Relaxed structures from a DFT study of F on O's site next to Ge on Si's site in SiO2 (P3221)

They can include metastable forms, forms that only their symmetry keeps from distorting, and reference structures, such as a clean host or a free molecule. Many lattices were held, and may come from another functional. Learned potentials proposed many of the starting structures, and made any amorphous part.

A supercell with the defect (1 F, 1 Ge, 95 O and 47 Si atoms, charge -1), relaxed in r2SCAN:
144
Lattice="-12.2981 4.2602 0 -2.4596 -12.7805 0 7.3788 4.2602 10.8321" pbc="T T T"
Si -3.621 -6.277 0.018
Si -6.056 -1.994 0.001
Si -8.549 2.245 0.011
Si -13.577 -6.285 0.094
O -4.556 -10.332 0.516
O -12.061 -6.082 0.641
O -7.087 -6.018 0.597
O -2.163 -6.028 0.649
O -9.467 -1.714 0.609
O -4.591 -1.745 0.626
O -11.966 2.539 0.644
O -7.081 2.487 0.634
O -9.564 -6.76 1.123
O -2.123 -2.484 1.148
O -4.61 1.735 1.123
O -4.643 -6.791 1.163
O -7.039 -2.502 1.183
O -11.942 -2.331 1.164
O -9.534 1.724 1.186
O -2.269 -10.876 1.308
Si -11.023 -6.537 1.784
Si -6.101 -6.494 1.791
Si -1.128 -6.514 1.804
Si -8.511 -2.253 1.798
Si -3.577 -2.223 1.796
Si -10.994 2.001 1.821
Si -6.054 1.987 1.784
Si -3.791 -10.546 1.985
O -1.485 -7.953 2.368
O -9.068 -3.634 2.416
O -6.584 0.603 2.431
O -11.501 -7.922 2.46
O -6.699 -7.809 2.479
O -4.095 -3.595 2.46
O 0.732 -3.627 2.45
O -1.588 0.744 2.647
F -5.101 -9.85 2.791
O -10.932 -5.406 2.935
O -6.015 -5.324 2.898
O -3.493 -1.079 2.925
O -1.136 -5.387 2.974
O 1.394 -1.161 3
O -8.453 -1.147 2.978
O -6.001 3.099 2.954
Ge -2.694 -8.795 3.388
Si -7.567 -8.521 3.631
Si -10.008 -4.258 3.579
Si -0.197 -4.255 3.618
Si -5.046 -4.244 3.595
Si -7.513 0.003 3.609
Si -9.978 4.258 3.632
Si -2.609 0.046 3.676
O -3.633 -7.421 4.107
O -10.936 -3.106 4.215
O -8.545 -7.406 4.28
O -5.984 -3.106 4.255
O -1.126 -3.12 4.289
O 1.388 1.132 4.282
O -8.439 1.154 4.256
O -3.657 1.059 4.376
O -4.134 -4.917 4.74
O -1.668 -9.132 4.838
O -9.081 -4.877 4.752
O 0.763 -4.871 4.767
O -6.585 -0.61 4.781
O -9.029 3.649 4.793
O -4.221 3.644 4.835
O -1.732 -0.635 4.857
Si -3.619 -6.355 5.301
Si -8.546 -6.252 5.409
Si 1.292 -6.262 5.391
Si -6.063 -1.995 5.421
Si -8.51 2.265 5.429
Si -3.641 2.267 5.446
Si 1.316 2.266 5.439
Si -1.189 -2.016 5.468
O -2.164 -6.108 5.975
O -7.063 -5.994 5.994
O -9.535 -1.771 6.017
O -2.139 2.495 6.009
O -4.608 -1.762 6.069
O 0.286 -1.778 6.08
O -7.055 2.5 6.084
O 2.788 2.469 6.079
O -4.612 -6.788 6.522
O 0.309 -6.769 6.567
O -7.075 -2.498 6.578
O 2.769 -2.502 6.578
O 0.324 1.727 6.61
O -7.04 6.05 6.624
O -2.174 -2.532 6.65
O -4.583 1.811 6.686
Si -6.064 -6.516 7.16
Si -1.172 -6.54 7.17
Si -8.547 -2.262 7.198
Si 1.31 -2.271 7.227
Si -1.15 2.003 7.196
Si 3.784 1.985 7.248
Si -3.64 -2.246 7.27
Si -6.067 2.018 7.274
O -9.07 -3.647 7.838
O -4.174 4.885 7.78
O -1.665 -7.904 7.876
O 0.798 -3.658 7.865
O -6.601 0.628 7.887
O -1.695 0.634 7.852
O 3.278 0.592 7.887
O -4.222 -3.577 7.959
O -1.121 -5.384 8.309
O 3.801 -5.386 8.344
O -6.011 -5.422 8.355
O -3.583 -1.09 8.395
O 1.38 -1.15 8.389
O -6.029 3.14 8.44
O -1.1 3.128 8.36
O 3.832 3.099 8.417
Si 2.299 -8.507 9.021
Si -0.18 -4.27 8.999
Si -7.552 -0.013 9.03
Si -2.629 0.041 9.027
Si 2.316 -0.009 9.04
Si -5.056 4.303 8.999
Si -0.159 4.26 9.02
Si -5.155 -4.263 9.088
O 1.335 -7.364 9.614
O -1.113 -3.108 9.627
O 3.814 -3.123 9.672
O 1.382 1.147 9.667
O -3.538 1.199 9.68
O -1.101 5.399 9.665
O -5.968 5.46 9.651
O -6.15 -3.208 9.797
O -4.054 3.729 10.131
O -4.187 -4.898 10.221
O 0.731 -4.886 10.182
O -6.621 -0.659 10.168
O -1.691 -0.6 10.177
O 3.226 -0.626 10.222
O 0.766 3.636 10.193
O 5.703 3.683 10.194
Si 1.323 -6.259 10.803
Si -1.174 -1.995 10.801
Si 6.253 2.307 10.825
Si -3.565 2.352 10.814
